Relaxed structures: Cmc21 Si2N2O(010) on P-3m1 Tm2O2S(0001)

2 cells of Si2N2O(010) on 7 of Tm2O2S(0001), with [101] along [5-4-10]; the film is strained by +1.1% and −4.3% in the plane and +0.9% along its normal. The learned potential PET-MAD placed the film on the substrate, for up to three pairs of terminations. DFT then relaxed up to 6 Å on each side of the interface, with the rest of the substrate held and the rest of the film rigid, and the same atoms of each slab alone.

The interface (56 N, 70 O, 21 S, 56 Si and 42 Tm atoms), relaxed in r2SCAN+rVV10:
245
Lattice="-1.8527 9.627 0 -7.4109 -6.418 0 0 0 51.84" pbc="T T F"
O -7.411 -4.278 6.812
O -5.559 -1.069 6.812
O -1.853 -1.069 6.812
O -7.411 2.14 6.812
O -3.706 2.14 6.812
O -5.559 5.349 6.812
O -1.853 5.349 6.812
Tm -7.412 -2.139 7.434
Tm -3.707 -2.139 7.434
Tm -5.56 1.07 7.434
Tm -1.854 1.07 7.434
Tm -7.412 4.279 7.434
Tm -3.707 4.279 7.434
Tm -1.854 7.488 7.434
S -5.559 -3.208 9.333
S -7.412 0.001 9.333
S -3.707 0.001 9.333
S -0.001 0.001 9.333
S -5.559 3.21 9.333
S -1.854 3.21 9.333
S -3.707 6.419 9.333
Tm -7.413 -4.279 11.222
Tm -5.56 -1.07 11.222
Tm -1.855 -1.07 11.222
Tm -7.413 2.139 11.222
Tm -3.708 2.139 11.222
Tm -5.56 5.348 11.222
Tm -1.855 5.348 11.222
O -7.411 -2.139 11.842
O -3.705 -2.139 11.842
O -5.558 1.07 11.842
O -1.853 1.07 11.842
O -7.411 4.279 11.842
O -3.705 4.279 11.842
O -1.853 7.488 11.842
O -7.411 -4.279 13.515
O -5.558 -1.07 13.515
O -1.853 -1.07 13.515
O -7.411 2.139 13.515
O -3.705 2.139 13.515
O -5.558 5.348 13.515
O -1.853 5.348 13.515
Tm -7.411 -2.139 14.08
Tm -3.705 -2.139 14.08
Tm -5.558 1.07 14.08
Tm -1.853 1.07 14.08
Tm -7.411 4.279 14.08
Tm -3.705 4.279 14.08
Tm -1.853 7.488 14.08
S -5.558 -3.209 15.915
S -7.411 0 15.915
S -3.705 0 15.915
S 0 0 15.915
S -5.558 3.209 15.915
S -1.853 3.209 15.915
S -3.705 6.418 15.915
Tm -7.411 -4.279 17.751
Tm -5.558 -1.07 17.751
Tm -1.853 -1.07 17.751
Tm -7.411 2.139 17.751
Tm -3.705 2.139 17.751
Tm -5.558 5.348 17.751
Tm -1.853 5.348 17.751
O -7.411 -2.139 18.316
O -3.705 -2.139 18.316
O -5.558 1.07 18.316
O -1.853 1.07 18.316
O -7.411 4.279 18.316
O -3.705 4.279 18.316
O -1.853 7.488 18.316
O -7.389 -4.292 19.99
O -5.592 -1.054 20.01
O -1.847 -1.058 19.979
O -7.416 2.121 19.987
O -3.708 2.148 19.977
O -5.576 5.346 19.992
O -1.816 5.354 20.003
Tm -7.396 -2.162 20.548
Tm -3.722 -2.128 20.541
Tm -1.851 1.073 20.537
Tm -1.855 7.492 20.541
Tm -5.56 1.106 20.568
Tm -7.393 4.255 20.586
Tm -3.716 4.277 20.558
S -3.708 6.452 22.242
S -3.783 0.057 22.298
S -1.75 3.207 22.299
S -9.152 3.099 22.436
S -5.593 -3.211 22.483
S -5.609 3.173 22.46
S -7.416 0.091 22.728
Tm -2.014 -0.989 23.96
Tm -2.038 5.286 24.135
Tm -7.376 -4.481 24.178
Tm -3.43 2.215 24.165
Tm -5.378 5.556 24.296
Tm -5.555 -1.04 24.418
O -3.727 4.258 24.452
O -3.77 -1.956 24.644
O -1.73 0.984 24.56
Tm -7.197 2.033 24.821
O -7.876 -2.55 25.081
O -3.095 6.998 25.064
O -5.016 1.021 25.16
O -7.364 4.232 25.161
O -1.755 5.606 26.41
N -6.509 -0.833 26.46
N -8.798 1.99 26.519
N -3.132 2.45 26.535
N -5.4 5.363 26.517
Si -7.863 -1.795 26.57
O -5.958 2.679 26.556
Si -2.47 7.099 26.587
Si -4.598 1.709 26.691
Si -6.555 4.22 26.663
O -1.002 0.952 27.285
O -4.406 -1.975 27.515
Si -1.909 2.268 27.686
Si -9.037 3.187 27.738
Si -5.503 -0.845 27.808
Si -5.227 6.445 27.764
N -0.743 3.586 27.888
N -3.617 7.122 27.877
N -4.684 0.646 28
N -7.631 4.175 27.954
N -6.314 -1.178 29.29
N -2.543 2.016 29.294
N -5.706 5.739 29.295
N -2.012 8.946 29.295
Si -7.384 -2.514 29.422
Si -3.666 0.727 29.403
Si -3.438 8.005 29.37
O -2.889 -0.682 29.543
Si -7.191 4.879 29.463
O -6.56 -3.806 29.91
O -7.463 1 30.139
O -3.792 4.178 30.134
Si -6.271 -0.004 30.548
Si -8.264 2.336 30.549
Si -2.573 3.205 30.539
Si -4.561 5.535 30.55
N -4.767 0.83 30.717
N -7.177 3.663 30.685
N -1.12 4.11 30.681
N -3.491 6.885 30.686
N -6.649 -0.715 32.065
N -2.944 2.494 32.065
N -5.336 5.253 32.065
N -1.63 8.462 32.065
Si -8.119 -1.594 32.204
Si -4.414 1.615 32.204
Si -6.415 3.923 32.203
Si -2.709 7.132 32.203
O -5.625 2.586 32.617
O -1.92 5.795 32.617
O -4.699 -2.228 32.907
O -0.993 0.981 32.907
Si -5.487 -0.891 33.321
Si -1.782 2.318 33.321
Si -9.045 3.219 33.321
Si -5.34 6.428 33.321
N -4.41 0.439 33.459
N -0.704 3.648 33.459
N -7.577 4.1 33.459
N -3.871 7.309 33.459
N -6.262 -1.165 34.834
N -2.557 2.044 34.834
N -5.723 5.703 34.835
N -2.017 8.912 34.835
Si -7.341 -2.495 34.973
Si -3.636 0.714 34.973
Si -7.193 4.824 34.974
Si -3.487 8.033 34.974
O -6.551 -3.832 35.386
O -2.846 -0.623 35.386
O -7.478 0.981 35.676
O -3.772 4.19 35.676
Si -6.266 0.01 36.091
Si -8.267 2.318 36.09
Si -2.561 3.219 36.091
Si -4.561 5.527 36.09
N -4.798 0.891 36.228
N -7.189 3.648 36.23
N -1.092 4.1 36.228
N -3.483 6.857 36.23
N -6.649 -0.715 37.605
N -2.944 2.494 37.605
N -5.336 5.253 37.605
N -1.63 8.462 37.605
Si -8.119 -1.594 37.744
Si -4.414 1.615 37.744
Si -6.415 3.923 37.743
Si -2.709 7.132 37.743
O -5.625 2.586 38.156
O -1.92 5.795 38.156
O -4.699 -2.228 38.446
O -0.993 0.981 38.446
Si -5.487 -0.891 38.86
Si -1.782 2.318 38.86
Si -9.045 3.219 38.861
Si -5.34 6.428 38.861
N -4.41 0.439 38.999
N -0.704 3.648 38.999
N -7.577 4.1 38.998
N -3.871 7.309 38.998
N -6.286 -1.14 40.365
N -2.581 2.069 40.365
N -5.701 5.674 40.366
N -1.996 8.883 40.366
Si -7.355 -2.487 40.519
Si -3.65 0.722 40.519
Si -7.186 4.808 40.519
Si -3.481 8.017 40.519
O -6.538 -3.822 40.926
O -2.833 -0.613 40.926
O -7.554 0.915 41.464
O -3.849 4.124 41.464
Si -6.257 -0.012 41.661
Si -8.284 2.332 41.661
Si -2.552 3.197 41.661
Si -4.579 5.541 41.661
N -4.821 0.914 41.759
N -7.162 3.621 41.757
N -1.115 4.123 41.759
N -3.457 6.83 41.757
N -6.517 -0.93 43.13
N -2.811 2.279 43.13
N -5.527 5.415 43.13
N -1.821 8.624 43.13
Si -8.098 -1.649 43.342
Si -4.393 1.56 43.342
Si -6.465 3.953 43.34
Si -2.759 7.162 43.34
O -5.442 2.745 43.677
O -1.737 5.954 43.677
Si -7.164 -6.192 44.255
Si -3.458 -2.983 44.255
Si -5.267 -0.892 44.254
Si -1.561 2.317 44.254
N -8.056 -2.824 44.522
N -4.351 0.385 44.522
N -7.623 4.164 44.517
N -3.918 7.373 44.517
O -4.854 -2.361 44.805
O -1.148 0.848 44.805

The strained slab of Cmc21 Si2N2O(010) alone (56 N, 28 O and 56 Si atoms), relaxed in r2SCAN+rVV10:
140
Lattice="-1.8527 9.627 0 -7.4109 -6.418 0 0 0 32" pbc="T T F"
O -5.765 2.479 6.706
O -2.06 5.688 6.706
N -6.684 -0.658 6.996
N -9.002 2.019 6.994
N -2.978 2.551 6.995
N -5.297 5.228 6.994
Si -8.088 -1.361 7.271
Si -4.382 1.848 7.271
Si -6.193 3.938 7.27
Si -2.488 7.147 7.271
O -4.494 -2.036 7.836
O -0.788 1.174 7.836
Si -5.533 -0.845 8.188
Si -1.828 2.364 8.187
Si -9.023 3.183 8.187
Si -5.318 6.392 8.187
N -4.606 0.628 8.406
N -0.9 3.837 8.406
N -7.433 3.891 8.406
N -3.728 7.1 8.406
N -6.231 -1.178 9.771
N -2.525 2.031 9.771
N -5.747 5.749 9.77
N -2.041 8.958 9.77
Si -7.356 -2.466 9.87
Si -3.651 0.743 9.87
Si -7.182 4.819 9.87
Si -3.477 8.028 9.87
O -6.634 -3.889 10.056
O -2.929 -0.68 10.056
O -7.47 1.003 10.596
O -3.764 4.212 10.596
Si -6.26 0.011 11.012
Si -8.28 2.341 11.012
Si -2.555 3.22 11.012
Si -4.575 5.55 11.012
N -4.774 0.879 11.166
N -7.209 3.689 11.165
N -1.069 4.088 11.166
N -3.503 6.897 11.165
N -6.647 -0.699 12.534
N -9.04 2.06 12.534
N -2.942 2.51 12.534
N -5.334 5.269 12.534
Si -8.117 -1.578 12.673
Si -4.412 1.631 12.673
Si -6.413 3.939 12.673
Si -2.708 7.148 12.673
O -5.623 2.602 13.086
O -1.918 5.811 13.086
O -4.697 -2.212 13.376
O -0.991 0.997 13.376
Si -5.486 -0.875 13.79
Si -1.78 2.334 13.79
Si -9.044 3.235 13.79
Si -5.338 6.444 13.79
N -8.113 -2.753 13.929
N -4.408 0.456 13.929
N -7.575 4.116 13.928
N -3.87 7.325 13.928
N -6.261 -1.149 15.304
N -2.555 2.06 15.304
N -5.721 5.719 15.305
N -2.016 8.928 15.305
Si -7.34 -2.479 15.443
Si -3.634 0.73 15.443
Si -7.191 4.84 15.443
Si -3.486 8.049 15.443
O -6.55 -3.816 15.856
O -2.844 -0.607 15.856
O -7.476 0.997 16.146
O -3.77 4.206 16.146
Si -6.265 0.026 16.56
Si -8.265 2.334 16.56
Si -2.559 3.235 16.56
Si -4.559 5.543 16.56
N -4.796 0.907 16.698
N -7.187 3.665 16.699
N -1.091 4.116 16.698
N -3.482 6.874 16.699
N -6.647 -0.699 18.074
N -9.04 2.06 18.074
N -2.942 2.51 18.074
N -5.334 5.269 18.074
Si -8.117 -1.578 18.213
Si -4.412 1.631 18.213
Si -6.413 3.939 18.212
Si -2.708 7.148 18.212
O -5.623 2.602 18.625
O -1.918 5.811 18.625
O -4.697 -2.212 18.916
O -0.991 0.997 18.916
Si -5.486 -0.875 19.329
Si -1.78 2.334 19.329
Si -9.044 3.235 19.33
Si -5.338 6.444 19.33
N -8.113 -2.753 19.469
N -4.408 0.456 19.469
N -7.575 4.116 19.468
N -3.87 7.325 19.468
N -6.284 -1.124 20.834
N -2.579 2.085 20.834
N -5.699 5.69 20.835
N -1.994 8.899 20.835
Si -7.354 -2.471 20.988
Si -3.648 0.738 20.988
Si -7.184 4.824 20.988
Si -3.479 8.033 20.988
O -6.537 -3.805 21.395
O -2.831 -0.596 21.395
O -7.553 0.931 21.933
O -3.847 4.14 21.933
Si -6.255 0.004 22.13
Si -8.283 2.348 22.13
Si -2.55 3.213 22.13
Si -4.577 5.557 22.13
N -4.819 0.93 22.228
N -7.16 3.637 22.226
N -1.113 4.139 22.228
N -3.455 6.846 22.226
N -6.515 -0.914 23.599
N -2.81 2.295 23.599
N -5.525 5.431 23.599
N -1.819 8.64 23.599
Si -8.097 -1.633 23.811
Si -4.391 1.576 23.811
Si -6.463 3.969 23.809
Si -2.758 7.178 23.809
O -5.441 2.761 24.146
O -1.735 5.97 24.146
Si -7.162 -6.175 24.724
Si -3.457 -2.966 24.724
Si -5.265 -0.875 24.723
Si -1.559 2.334 24.723
N -8.055 -2.807 24.991
N -4.349 0.402 24.991
N -7.622 4.18 24.986
N -3.916 7.389 24.986
O -4.852 -2.345 25.274
O -1.147 0.864 25.274

The interface (56 N, 70 O, 21 S, 56 Si and 42 Tm atoms), relaxed in r2SCAN+rVV10:
245
Lattice="-1.8527 9.627 0 -7.4109 -6.418 0 0 0 51.84" pbc="T T F"
O -7.411 -4.278 6.594
O -5.559 -1.069 6.594
O -1.853 -1.069 6.594
O -7.411 2.14 6.594
O -3.706 2.14 6.594
O -5.559 5.349 6.594
O -1.853 5.349 6.594
Tm -7.412 -2.139 7.216
Tm -3.707 -2.139 7.216
Tm -5.56 1.07 7.216
Tm -1.854 1.07 7.216
Tm -7.412 4.279 7.216
Tm -3.707 4.279 7.216
Tm -1.854 7.488 7.216
S -5.559 -3.208 9.115
S -7.412 0.001 9.115
S -3.707 0.001 9.115
S -0.001 0.001 9.115
S -5.559 3.21 9.115
S -1.854 3.21 9.115
S -3.707 6.419 9.115
Tm -7.413 -4.279 11.004
Tm -5.56 -1.07 11.004
Tm -1.855 -1.07 11.004
Tm -7.413 2.139 11.004
Tm -3.708 2.139 11.004
Tm -5.56 5.348 11.004
Tm -1.855 5.348 11.004
O -7.411 -2.139 11.624
O -3.705 -2.139 11.624
O -5.558 1.07 11.624
O -1.853 1.07 11.624
O -7.411 4.279 11.624
O -3.705 4.279 11.624
O -1.853 7.488 11.624
O -7.411 -4.279 13.297
O -5.558 -1.07 13.297
O -1.853 -1.07 13.297
O -7.411 2.139 13.297
O -3.705 2.139 13.297
O -5.558 5.348 13.297
O -1.853 5.348 13.297
Tm -7.411 -2.139 13.862
Tm -3.705 -2.139 13.862
Tm -5.558 1.07 13.862
Tm -1.853 1.07 13.862
Tm -7.411 4.279 13.862
Tm -3.705 4.279 13.862
Tm -1.853 7.488 13.862
S -5.558 -3.209 15.698
S -7.411 0 15.698
S -3.705 0 15.698
S 0 0 15.698
S -5.558 3.209 15.698
S -1.853 3.209 15.698
S -3.705 6.418 15.698
Tm -7.411 -4.279 17.533
Tm -5.558 -1.07 17.533
Tm -1.853 -1.07 17.533
Tm -7.411 2.139 17.533
Tm -3.705 2.139 17.533
Tm -5.558 5.348 17.533
Tm -1.853 5.348 17.533
O -7.411 -2.139 18.098
O -3.705 -2.139 18.098
O -5.558 1.07 18.098
O -1.853 1.07 18.098
O -7.411 4.279 18.098
O -3.705 4.279 18.098
O -1.853 7.488 18.098
O -7.375 -4.274 19.796
O -5.57 -1.087 19.779
O -1.853 -1.053 19.759
O -7.389 2.122 19.774
O -3.724 2.134 19.768
O -5.591 5.363 19.786
O -1.836 5.358 19.754
Tm -7.42 -2.137 20.324
Tm -1.873 1.076 20.341
Tm -7.386 4.254 20.33
Tm -3.72 4.294 20.326
Tm -1.859 7.485 20.313
Tm -3.704 -2.106 20.354
Tm -5.538 1.049 20.369
S -1.89 3.264 22.043
S -9.159 3.188 22.087
S -3.764 6.478 22.055
S -7.344 -0.105 22.24
S -3.751 -0.043 22.248
S -5.567 3.201 22.245
S -5.452 -3.144 22.491
Tm -7.536 -4.3 23.76
Tm -2.169 5.5 23.849
Tm -7.353 1.999 23.942
Tm -1.573 -0.951 23.999
Tm -3.587 2.206 24.097
O -1.806 1.123 24.232
Tm -5.848 -1.139 24.413
Tm -5.546 5.264 24.407
O -1.671 7.464 24.418
O -3.739 4.277 24.543
O -8.162 -2.307 24.64
O -7.665 3.947 24.827
O -5.593 1.017 25.007
O -4.478 7.007 25.018
O -4.029 -0.769 25.761
O -7.351 -4.083 25.966
Si -6.024 -4.987 26.334
Si -7.907 -2.549 26.287
Si -2.679 -1.677 26.386
N -6.775 -1.334 26.431
N -1.313 -0.748 26.37
Si -4.59 0.71 26.376
N -3.53 1.969 26.372
N -6.505 5.582 26.438
N -1.598 3.707 27.584
N -8.362 3.795 27.701
Si -0.721 -0.081 27.797
Si -2.655 2.303 27.781
N -2.977 -2.407 27.863
N -5.18 0.289 27.895
Si -4.371 -3.379 27.975
Si -6.245 -1.049 28.007
O -1.665 1.136 28.299
O -5.551 -2.413 28.535
O -6.469 2.399 28.615
O -2.8 5.742 28.608
Si -7.258 3.733 29.033
Si -1.569 4.773 28.973
Si -3.599 7.068 29.047
N -7.499 -0.793 29.149
Si -5.215 1.518 29.081
N -3.765 2.433 29.141
N -2.571 8.43 29.144
N -6.157 5.046 29.189
N -8.049 3.537 30.539
N -1.912 4.001 30.491
N -5.664 0.81 30.576
N -4.337 6.741 30.562
Si -1.751 8.651 30.645
Si -7.141 -0.077 30.679
Si -3.382 3.122 30.667
Si -5.4 5.395 30.699
O -8.388 0.871 31.036
O -4.588 4.082 31.144
O -7.417 -3.944 31.392
O -3.709 -0.73 31.372
Si -6.194 -4.903 31.796
Si -2.488 -1.694 31.796
Si -4.489 0.614 31.795
Si -0.783 3.823 31.795
N -4.725 -4.022 31.933
N -7.116 -1.264 31.934
N -1.02 -0.813 31.933
N -3.411 1.945 31.934
N -6.577 -5.628 33.31
N -2.871 -2.419 33.31
N -5.263 0.34 33.309
N -1.558 3.549 33.309
Si -4.341 -3.298 33.448
Si -6.342 -0.99 33.448
Si -0.636 -0.089 33.448
Si -2.637 2.219 33.448
O -5.552 -2.327 33.861
O -1.847 0.882 33.861
O -6.479 2.486 34.151
O -2.773 5.695 34.151
Si -5.267 1.515 34.566
Si -7.268 3.823 34.565
Si -1.562 4.724 34.566
Si -3.562 7.032 34.565
N -7.504 -0.813 34.703
N -3.799 2.396 34.703
N -6.19 5.154 34.704
N -2.484 8.363 34.704
N -5.65 0.79 36.08
N -8.042 3.549 36.079
N -1.945 3.999 36.08
N -4.337 6.758 36.079
Si -7.12 -0.089 36.218
Si -3.415 3.12 36.218
Si -5.416 5.428 36.218
Si -1.71 8.637 36.218
O -8.332 0.882 36.631
O -4.626 4.091 36.631
O -7.405 -3.932 36.921
O -3.7 -0.723 36.921
Si -6.194 -4.903 37.336
Si -2.488 -1.694 37.336
Si -4.489 0.614 37.335
Si -0.783 3.823 37.335
N -4.725 -4.022 37.473
N -7.116 -1.264 37.474
N -1.02 -0.813 37.473
N -3.411 1.945 37.474
N -6.577 -5.628 38.849
N -2.871 -2.419 38.849
N -5.263 0.34 38.849
N -1.558 3.549 38.849
Si -4.341 -3.298 38.988
Si -6.342 -0.99 38.988
Si -0.636 -0.089 38.988
Si -2.637 2.219 38.988
O -5.552 -2.327 39.401
O -1.847 0.882 39.401
O -6.483 2.484 39.679
O -2.778 5.693 39.679
Si -5.272 1.513 40.105
Si -7.269 3.822 40.105
Si -1.566 4.722 40.105
Si -3.563 7.031 40.105
N -7.507 -0.813 40.239
N -3.802 2.396 40.239
N -6.185 5.15 40.239
N -2.48 8.359 40.239
N -5.665 0.8 41.618
N -8.032 3.533 41.618
N -1.96 4.009 41.618
N -4.327 6.742 41.618
Si -7.132 -0.075 41.741
Si -3.427 3.134 41.741
Si -5.401 5.414 41.742
Si -1.696 8.623 41.742
O -8.374 0.845 42.17
O -4.669 4.054 42.17
O -7.355 -3.886 42.368
O -3.649 -0.677 42.368
Si -6.228 -4.936 42.906
Si -2.522 -1.727 42.906
Si -4.525 0.589 42.906
Si -0.819 3.798 42.906
N -4.742 -4.042 43.002
N -7.13 -1.281 43
N -1.037 -0.833 43.002
N -3.424 1.928 43
Si -4.363 -3.053 44.285
Si -6.095 -1.043 44.281
Si -0.657 0.156 44.285
Si -2.39 2.166 44.281
N -6.618 -5.592 44.397
N -2.913 -2.383 44.397
N -5.231 0.3 44.397
N -1.525 3.509 44.397
O -5.693 -2.447 45.025
O -1.988 0.762 45.025

The strained slab of Cmc21 Si2N2O(010) alone (56 N, 28 O and 56 Si atoms), relaxed in r2SCAN+rVV10:
140
Lattice="-1.8527 9.627 0 -7.4109 -6.418 0 0 0 33.6" pbc="T T F"
O -7.52 -4.035 7.166
O -3.814 -0.826 7.166
N -4.739 -3.979 7.784
N -7.068 -1.29 7.784
N -1.034 -0.77 7.785
N -3.363 1.919 7.784
Si -6.19 -4.643 7.901
Si -7.931 -2.632 7.901
Si -2.484 -1.434 7.901
Si -4.225 0.577 7.901
N -6.572 -5.636 9.182
N -2.866 -2.427 9.182
N -5.263 0.341 9.182
N -1.558 3.55 9.182
Si -4.354 -3.319 9.273
Si -6.359 -1.005 9.273
Si -0.649 -0.11 9.273
Si -2.654 2.205 9.273
O -5.471 -2.261 9.811
O -1.766 0.948 9.811
O -6.506 2.458 10.008
O -2.801 5.667 10.008
Si -5.263 1.541 10.444
Si -7.236 3.82 10.444
Si -1.558 4.75 10.444
Si -3.531 7.029 10.444
N -7.499 -0.795 10.568
N -3.794 2.414 10.568
N -6.163 5.15 10.568
N -2.458 8.358 10.568
N -5.637 0.803 11.949
N -8.019 3.555 11.949
N -1.931 4.012 11.949
N -4.313 6.764 11.949
Si -7.109 -0.081 12.084
Si -3.403 3.128 12.084
Si -5.4 5.435 12.084
Si -1.695 8.644 12.084
O -8.322 0.887 12.512
O -4.617 4.096 12.512
O -7.398 -3.931 12.787
O -3.693 -0.722 12.787
Si -6.177 -4.893 13.204
Si -2.471 -1.684 13.204
Si -4.471 0.624 13.203
Si -0.766 3.833 13.203
N -4.708 -4.012 13.341
N -7.099 -1.254 13.342
N -1.002 -0.803 13.341
N -3.393 1.955 13.342
N -6.559 -5.618 14.718
N -2.854 -2.409 14.718
N -5.246 0.35 14.717
N -1.54 3.559 14.717
Si -4.324 -3.288 14.857
Si -6.325 -0.98 14.856
Si -0.618 -0.079 14.857
Si -2.619 2.229 14.856
O -5.535 -2.317 15.269
O -1.83 0.893 15.269
O -6.461 2.497 15.559
O -2.756 5.706 15.559
Si -5.25 1.525 15.974
Si -7.25 3.833 15.973
Si -1.545 4.734 15.974
Si -3.545 7.042 15.973
N -7.487 -0.803 16.111
N -3.781 2.406 16.111
N -6.173 5.164 16.112
N -2.467 8.373 16.112
N -5.633 0.8 17.488
N -8.025 3.559 17.487
N -1.927 4.009 17.488
N -4.32 6.768 17.487
Si -7.103 -0.079 17.627
Si -3.397 3.13 17.627
Si -5.399 5.438 17.626
Si -1.693 8.647 17.626
O -8.314 0.893 18.039
O -4.609 4.101 18.039
O -7.388 -3.921 18.329
O -3.682 -0.713 18.329
Si -6.177 -4.893 18.744
Si -2.471 -1.684 18.744
Si -4.471 0.624 18.743
Si -0.766 3.833 18.743
N -4.708 -4.012 18.881
N -7.099 -1.254 18.882
N -1.002 -0.803 18.881
N -3.393 1.955 18.882
N -6.559 -5.618 20.258
N -2.854 -2.409 20.258
N -5.246 0.35 20.257
N -1.54 3.559 20.257
Si -4.324 -3.288 20.396
Si -6.325 -0.98 20.396
Si -0.618 -0.079 20.396
Si -2.619 2.229 20.396
O -5.535 -2.317 20.809
O -1.83 0.893 20.809
O -6.466 2.494 21.087
O -2.76 5.703 21.087
Si -5.255 1.523 21.513
Si -7.251 3.832 21.513
Si -1.549 4.732 21.513
Si -3.546 7.041 21.513
N -7.49 -0.803 21.647
N -3.785 2.406 21.647
N -6.168 5.16 21.648
N -2.463 8.369 21.648
N -5.648 0.81 23.026
N -8.015 3.543 23.026
N -1.943 4.019 23.026
N -4.309 6.752 23.026
Si -7.115 -0.065 23.15
Si -3.409 3.144 23.15
Si -5.384 5.424 23.15
Si -1.678 8.633 23.15
O -8.357 0.855 23.578
O -4.651 4.064 23.578
O -7.337 -3.876 23.777
O -3.632 -0.667 23.777
Si -6.211 -4.926 24.314
Si -2.505 -1.716 24.314
Si -4.508 0.599 24.315
Si -0.802 3.808 24.315
N -4.725 -4.032 24.411
N -7.112 -1.271 24.408
N -1.019 -0.823 24.411
N -3.407 1.938 24.408
Si -4.346 -3.043 25.693
Si -6.078 -1.033 25.69
Si -0.64 0.166 25.693
Si -2.372 2.176 25.69
N -6.601 -5.582 25.805
N -2.896 -2.373 25.805
N -5.213 0.31 25.805
N -1.508 3.519 25.805
O -5.676 -2.437 26.433
O -1.97 0.773 26.433
